Relaxed structures: Zn0.1875Cd0.8125Se/Cd0.875Mg0.125S0.5Se0.5 on InP(001)

Each layer is strained to the substrate's lattice, and an alloy is one quasirandom cell.

Bulk Cd0.875Mg0.125S0.5Se0.5, strained in its (001) plane (14 Cd, 2 Mg, 8 S and 8 Se atoms), relaxed in r2SCAN+rVV10:
32
Lattice="8.3226 0 0 0 8.3226 0 0 0 12.1495" pbc="T T T"
Cd 0.014 0.056 0.85
Cd 0.067 4.108 0.786
Mg 4.054 4.162 0.87
Cd 4.152 8.315 0.901
S 6.264 0.019 2.313
Se 6.203 4.141 2.265
S 2.098 4.201 2.33
S 2.062 8.29 2.36
Mg 2.021 6.242 3.706
Cd 2.084 2.088 3.772
Cd 6.305 6.287 3.796
Cd 6.243 2.033 3.851
S 0.088 6.262 5.214
Se 4.089 6.266 5.224
S 0.026 2.062 5.265
S 4.14 2.058 5.267
Cd 4.16 4.114 6.742
Cd 0.015 4.178 6.671
Cd 0.068 8.309 6.743
Cd 4.103 0.049 6.815
S 2.064 0.023 8.319
Se 6.265 0.022 8.315
Se 2.063 4.138 8.321
Se 6.271 4.138 8.304
Cd 2.096 6.304 9.812
Cd 2.033 2.017 9.886
Cd 6.222 6.235 9.885
Cd 6.29 2.085 9.965
S 0.029 2.059 11.444
Se 0.022 6.265 11.43
Se 4.131 2.115 11.487
Se 4.132 6.2 11.481

A superlattice of the two layers (40 Cd, 4 Mg, 14 S, 34 Se and 4 Zn atoms), relaxed in r2SCAN:
96
Lattice="8.3226 0 0 0 8.3226 0 0 0 36.8781" pbc="T T T"
Cd 0.019 4.182 0.644
Zn 0.03 8.314 0.662
Cd 4.147 0.028 0.807
Cd 4.157 4.131 0.775
Se 1.93 0.001 2.232
Se 6.403 8.316 2.183
Se 2.04 4.154 2.324
Se 6.295 4.16 2.293
Cd 6.346 2.042 3.852
Cd 1.983 2.05 3.893
Cd 1.993 6.267 3.883
Cd 6.334 6.273 3.859
Se 4.175 2.07 5.346
Se 4.17 6.247 5.355
Se 8.313 2.076 5.625
Se 8.316 6.237 5.615
Cd 4.161 0 6.956
Cd 4.161 4.156 6.956
Zn 8.316 4.16 6.978
Zn 8.317 8.314 6.965
Se 1.962 4.159 8.441
Se 6.354 4.159 8.444
Se 1.967 8.319 8.415
Se 6.351 8.319 8.419
Cd 1.997 2.063 10.048
Cd 6.316 2.063 10.047
Cd 6.316 6.254 10.049
Cd 1.996 6.256 10.051
Se 4.158 2.083 11.551
Se 4.158 6.238 11.553
Se 8.315 1.97 11.769
Se 8.314 6.349 11.773
Cd 4.165 0 13.164
Zn 8.301 0.001 13.242
Cd 4.16 4.16 13.165
Cd 8.314 4.157 13.243
Se 1.988 0 14.669
Se 6.318 0.005 14.707
Se 2.104 4.161 14.801
Se 6.209 4.156 14.816
Cd 2.091 2.035 16.347
Cd 2.079 6.288 16.349
Cd 6.221 2.05 16.395
Cd 6.231 6.273 16.377
Se 0.015 2.062 17.961
Se 4.134 2.1 18.015
Se 4.142 6.215 17.991
Se 0.006 6.27 17.964
Cd 0.06 4.161 19.537
Mg 4.073 4.168 19.529
Cd 0.013 0.01 19.601
Cd 4.144 8.307 19.596
S 6.246 0.012 21.04
S 2.13 4.217 21.032
Se 6.183 4.153 20.99
S 2.072 8.275 21.092
Mg 2.025 6.234 22.447
Cd 2.089 2.098 22.48
Cd 6.285 6.289 22.54
Cd 6.239 2.036 22.571
S 0.084 6.262 23.944
S 0.029 2.065 23.984
S 4.137 2.062 23.997
Se 4.079 6.268 23.977
Cd 0.015 4.175 25.408
Cd 4.159 4.111 25.487
Cd 0.069 8.315 25.48
Cd 4.102 0.059 25.56
Se 6.272 4.138 27.048
S 2.063 0.025 27.07
Se 6.266 0.026 27.064
Se 2.061 4.138 27.066
Cd 2.04 2.022 28.64
Cd 6.222 6.235 28.635
Cd 2.104 6.301 28.565
Cd 6.287 2.09 28.72
S 0.032 2.065 30.195
Se 4.136 6.187 30.246
Se 0.025 6.261 30.181
Se 4.132 2.131 30.257
Cd 0.016 0.057 31.745
Cd 0.085 4.108 31.696
Mg 4.068 4.164 31.813
Cd 4.149 8.315 31.802
S 6.266 0.025 33.208
Se 6.232 4.14 33.197
S 2.095 4.203 33.275
S 2.059 8.289 33.263
Mg 1.998 6.264 34.635
Cd 2.074 2.068 34.708
Cd 6.333 6.304 34.707
Cd 6.267 2.021 34.771
Se 4.096 6.252 36.095
S 0.026 1.96 36.235
S 4.153 2.07 36.171
S 0.085 6.371 36.18
